Relaxed surfaces of NiTaO4 (P2/c)

Miller indices refer to the conventional cell with roughly a = 4.6 Å, b = 5.5 Å, c = 4.9 Å, beta = 90.5°. A slab's termination, or an adsorbate's site, needn't be the most stable one. Unless it was free, the lattice is the bulk crystal's, which may come from another functional.

A (111) slab (8 Ni, 32 O and 8 Ta atoms, net moment 12 μB), relaxed in r2SCAN with the first 18 atoms held:
48
Lattice="6.5511 0 0 2.879 6.4454 0 0 0 26.4753" pbc="T T F"
O 3.607 2.416 11.238
O 1.108 2.157 11.644
O 5.564 0.253 11.767
Ni 2.358 3.432 12.173
Ta 0.918 0.37 12.276
O 5.702 6.305 12.383
O 3.728 4.717 12.56
Ta 5.633 4.206 12.668
Ni 4.194 1.145 12.771
O 7.538 4.323 13.176
O 5.443 2.419 13.299
O 2.944 2.16 13.705
O 0.728 0.547 14.162
O 4.78 0.287 14.568
O 5.564 4.829 14.692
Ni 6.03 1.562 15.097
Ta 7.469 4.946 15.2
O 2.823 4.436 15.307
O 3.085 6.144 6.806
O 8.863 5.574 7.544
O 5.918 3.939 8.19
O 4.512 3.732 8.376
O 2.109 2.091 8.615
O 5.654 1.497 9.138
Ta 3.72 2.082 9.415
Ni 5.255 5.216 9.391
O 3.738 0.071 9.502
Ni 7.064 2.857 9.683
Ta 8.534 6.118 9.958
O 8.388 4.282 10.085
O 3.883 6.219 10.197
O 5.813 3.992 10.802
Ta 2.708 2.393 15.523
Ni 4.188 5.807 15.568
O 7.362 2.924 15.798
O 2.549 0.71 16.337
O 4.541 2.515 16.357
O 6.612 0.333 16.659
O 7.346 5.328 17.186
O 2.456 3.101 17.901
Ni 7.103 3.454 17.873
Ni 5.621 6.118 17.953
Ta 4.248 2.798 18.202
Ta 5.763 0.142 18.284
O 5.289 4.351 18.441
O 6.132 2.005 18.72
O 3.93 0.935 18.836
O 3.05 5.605 19.378
